Relaxed surfaces of BiLiO4H2 (C2/m)

Miller indices refer to the conventional cell with roughly a = 9.8 Å, b = 3.2 Å, c = 5.5 Å, beta = 101.0°. A slab's termination, or an adsorbate's site, needn't be the most stable one. Unless it was free, the lattice is the bulk crystal's, which may come from another functional.

A (100) slab (3 Bi, 6 H, 3 Li and 12 O atoms), relaxed in r2SCAN+rVV10:
24
Lattice="3.2035 0 0 0 5.4485 0 0 0 27.9037" pbc="T T F"
H 0 3.739 7.237
O 1.602 0.815 8.132
O 0 3.595 8.189
Bi 0 0.012 9.237
Li 1.602 2.708 9.241
O 0 1.836 10.292
O 1.602 4.581 10.325
H 0 1.62 11.256
H 1.602 4.004 11.938
O 0 1.012 12.855
O 1.602 3.787 12.903
Bi 1.602 0.163 13.952
Li 0 2.887 13.952
O 1.602 1.987 15.001
O 0 4.762 15.048
H 1.602 1.77 15.965
H 0 4.154 16.648
O 1.602 1.193 17.579
O 0 3.938 17.612
Bi 0 0.313 18.666
Li 1.602 3.066 18.663
O 0 2.179 19.715
O 1.602 4.959 19.772
H 0 2.035 20.667
